Relaxed structures from a DFT study of cyclo[CH(SiH)CHCHCHCH] adsorbed on Si-terminated ZrSi2(021) (axes c < a < b)

They can include metastable forms and reference structures, such as a clean host or a free molecule. Learned potentials proposed many of the starting structures, and made any amorphous part.

A slab (C5H6Si37Zr18), relaxed in rev-vdW-DF2 with the first 30 atoms held:
66
Lattice="9.9472 0 0 -3.7619 9.2084 0 0 0 27.5" pbc="T T F"
Si 2.498 0.55 6
Si 4.559 3.619 6
Si 6.621 6.689 6
Si 7.399 1.712 6.352
Si -0.487 4.781 6.352
Si 1.575 7.851 6.352
Zr 9.669 0.187 7.045
Zr 1.783 3.256 7.045
Zr 3.845 6.326 7.045
Zr 4.782 1.242 7.301
Zr 6.844 4.311 7.301
Zr -1.041 7.381 7.301
Si -0.833 2.787 7.993
Si 1.229 5.856 7.993
Si 3.291 8.926 7.993
Si 2.007 0.879 8.345
Si 4.068 3.949 8.345
Si 6.13 7.018 8.345
Si 5.917 2.707 9.291
Si -1.969 5.777 9.291
Si 0.093 8.846 9.291
Si 8.756 0.8 9.642
Si 0.871 3.869 9.642
Si 2.932 6.939 9.642
Zr 3.141 2.345 10.335
Zr 5.202 5.414 10.335
Zr -2.683 8.484 10.335
Zr 6.14 0.33 10.591
Zr 8.202 3.4 10.591
Zr 0.316 6.469 10.591
Si 0.503 1.872 11.295
Si 2.575 4.96 11.291
Si 4.622 8.009 11.273
Si 5.437 3.064 11.617
Si -0.422 9.144 11.627
Si -2.472 6.128 11.669
Si 7.228 1.817 12.627
Si -0.624 4.882 12.574
Si 1.392 7.968 12.615
Si 2.254 2.971 12.998
Si 4.33 6.021 12.961
Si -3.553 9.047 13.122
Zr 4.576 1.415 13.464
Zr 6.632 4.486 13.604
Zr -1.269 7.499 13.661
Zr 3.729 8.602 13.84
Zr -0.419 2.495 13.853
Zr 1.663 5.607 13.891
Si 1.984 1.004 14.428
Si 3.871 4.04 14.495
Si 5.888 7.04 14.533
Si -0.847 5.004 14.903
Si 6.935 1.883 15.01
Si 1.27 8.201 15.046
Si 4.733 2.422 16.069
C 2.162 0.96 16.391
C -1.95 8.731 16.64
H -2.976 8.361 16.667
C -0.839 7.974 16.844
C 0.408 8.789 16.757
C 3.643 1.039 16.884
H 1.509 1.685 16.897
H -0.846 6.906 17.061
H 5.278 3.305 17.151
H 1.16 8.547 17.526
H 3.602 1.271 17.969

A slab (C5H6Si37Zr18), relaxed in rev-vdW-DF2 with the first 30 atoms held:
66
Lattice="9.9472 0 0 -3.7619 9.2084 0 0 0 27.5" pbc="T T F"
Si 2.498 0.55 6
Si 4.559 3.619 6
Si 6.621 6.689 6
Si 7.399 1.712 6.352
Si -0.487 4.781 6.352
Si 1.575 7.851 6.352
Zr 9.669 0.187 7.045
Zr 1.783 3.256 7.045
Zr 3.845 6.326 7.045
Zr 4.782 1.242 7.301
Zr 6.844 4.311 7.301
Zr -1.041 7.381 7.301
Si -0.833 2.787 7.993
Si 1.229 5.856 7.993
Si 3.291 8.926 7.993
Si 2.007 0.879 8.345
Si 4.068 3.949 8.345
Si 6.13 7.018 8.345
Si 5.917 2.707 9.291
Si -1.969 5.777 9.291
Si 0.093 8.846 9.291
Si 8.756 0.8 9.642
Si 0.871 3.869 9.642
Si 2.932 6.939 9.642
Zr 3.141 2.345 10.335
Zr 5.202 5.414 10.335
Zr -2.683 8.484 10.335
Zr 6.14 0.33 10.591
Zr 8.202 3.4 10.591
Zr 0.316 6.469 10.591
Si 0.515 1.9 11.261
Si 2.575 4.953 11.264
Si 4.643 8.014 11.3
Si 3.331 0 11.662
Si 5.387 3.058 11.664
Si -2.484 6.116 11.664
Si 7.218 1.832 12.583
Si -0.665 4.903 12.623
Si 1.391 7.979 12.582
Si 2.251 2.941 12.974
Si 4.329 5.979 13.012
Si -3.531 9.108 12.976
Zr 4.544 1.401 13.65
Zr -1.263 7.532 13.64
Zr 6.609 4.423 13.657
Zr 1.695 5.574 13.823
Zr -0.392 2.484 13.852
Zr 3.691 8.655 13.854
Si 1.827 1.03 14.528
Si 3.838 4.036 14.533
Si 5.901 7.276 14.47
Si 7.032 1.958 14.925
Si 1.197 8.098 14.927
Si -0.703 5.012 15.008
H 6.426 4.769 15.73
Si 7.315 6.098 15.859
H -2.179 8.578 17.702
C -2.539 6.326 17.777
C -1.772 7.589 17.909
H 8.128 4.203 18.206
C -1.578 5.264 18.167
H 6.38 6.284 18.161
C -0.483 7.279 18.244
C -0.362 5.848 18.404
H 0.333 7.991 18.356
H 0.56 5.321 18.645

A slab (C5H6Si37Zr18), relaxed in rev-vdW-DF2 with the first 30 atoms held:
66
Lattice="9.9472 0 0 -3.7619 9.2084 0 0 0 27.5" pbc="T T F"
Si 2.498 0.55 6
Si 4.559 3.619 6
Si 6.621 6.689 6
Si 7.399 1.712 6.352
Si -0.487 4.781 6.352
Si 1.575 7.851 6.352
Zr 9.669 0.187 7.045
Zr 1.783 3.256 7.045
Zr 3.845 6.326 7.045
Zr 4.782 1.242 7.301
Zr 6.844 4.311 7.301
Zr -1.041 7.381 7.301
Si -0.833 2.787 7.993
Si 1.229 5.856 7.993
Si 3.291 8.926 7.993
Si 2.007 0.879 8.345
Si 4.068 3.949 8.345
Si 6.13 7.018 8.345
Si 5.917 2.707 9.291
Si -1.969 5.777 9.291
Si 0.093 8.846 9.291
Si 8.756 0.8 9.642
Si 0.871 3.869 9.642
Si 2.932 6.939 9.642
Zr 3.141 2.345 10.335
Zr 5.202 5.414 10.335
Zr -2.683 8.484 10.335
Zr 6.14 0.33 10.591
Zr 8.202 3.4 10.591
Zr 0.316 6.469 10.591
Si 0.504 1.885 11.267
Si 2.575 4.961 11.282
Si 4.633 8.034 11.263
Si 5.426 3.045 11.645
Si -2.47 6.123 11.658
Si -0.407 9.182 11.651
Si 7.222 1.829 12.595
Si -0.637 4.889 12.583
Si 1.406 7.957 12.607
Si -3.607 9.054 12.933
Si 2.199 2.885 12.957
Si 4.342 6.042 13.022
Zr 6.644 4.471 13.636
Zr -1.263 7.524 13.631
Zr 4.565 1.392 13.666
Zr -0.423 2.49 13.831
Zr 3.734 8.638 13.845
Zr 1.672 5.541 13.858
Si 3.953 4.004 14.364
Si 1.756 0.957 14.477
Si 6.008 7.212 14.507
Si 7.023 1.95 14.945
Si -0.861 5.018 14.921
Si 1.204 8.122 14.957
Si 3.376 1.465 16.094
H 2.139 5.113 16.131
C 3.049 4.458 16.16
H 4.653 6.042 16.285
C 4.294 5.068 16.62
C 2.883 3.21 17.011
H 3.279 0.515 17.254
H 1.876 3.019 17.405
C 4.875 4.279 17.628
C 4.02 3.229 17.925
H 5.84 4.47 18.093
H 4.2 2.464 18.681

A slab (C5H6Si37Zr18), relaxed in rev-vdW-DF2 with the first 30 atoms held:
66
Lattice="9.9472 0 0 -3.7619 9.2084 0 0 0 27.5" pbc="T T F"
Si 2.498 0.55 6
Si 4.559 3.619 6
Si 6.621 6.689 6
Si 7.399 1.712 6.352
Si -0.487 4.781 6.352
Si 1.575 7.851 6.352
Zr 9.669 0.187 7.045
Zr 1.783 3.256 7.045
Zr 3.845 6.326 7.045
Zr 4.782 1.242 7.301
Zr 6.844 4.311 7.301
Zr -1.041 7.381 7.301
Si -0.833 2.787 7.993
Si 1.229 5.856 7.993
Si 3.291 8.926 7.993
Si 2.007 0.879 8.345
Si 4.068 3.949 8.345
Si 6.13 7.018 8.345
Si 5.917 2.707 9.291
Si -1.969 5.777 9.291
Si 0.093 8.846 9.291
Si 8.756 0.8 9.642
Si 0.871 3.869 9.642
Si 2.932 6.939 9.642
Zr 3.141 2.345 10.335
Zr 5.202 5.414 10.335
Zr -2.683 8.484 10.335
Zr 6.14 0.33 10.591
Zr 8.202 3.4 10.591
Zr 0.316 6.469 10.591
Si 0.509 1.881 11.287
Si 2.575 4.96 11.311
Si 4.632 8.034 11.265
Si 5.429 3.049 11.629
Si -2.473 6.123 11.649
Si -0.412 9.164 11.634
Si 7.234 1.825 12.582
Si -0.634 4.887 12.568
Si 1.408 7.947 12.611
Si 2.224 2.914 13.014
Si 4.337 6.021 13.041
Si -3.579 9.039 12.989
Zr 4.569 1.353 13.566
Zr 6.656 4.461 13.601
Zr -1.271 7.513 13.615
Zr -0.42 2.492 13.847
Zr 3.737 8.637 13.835
Zr 1.658 5.563 13.924
Si 4.006 3.989 14.417
Si 1.797 0.989 14.507
Si 5.964 7.165 14.556
Si 6.996 1.954 14.923
Si -0.892 5.026 14.886
Si 1.194 8.199 14.96
Si 3.56 1.173 16.087
H 2.919 6.095 16.191
C 2.847 5.007 16.314
C 4.06 4.146 16.378
H 5.001 4.616 16.691
C 1.806 4.355 17.04
H 3.279 0.167 17.17
C 3.65 2.905 17.151
H 0.803 4.753 17.18
C 2.267 3.165 17.564
H 4.346 2.597 17.948
H 1.676 2.479 18.171
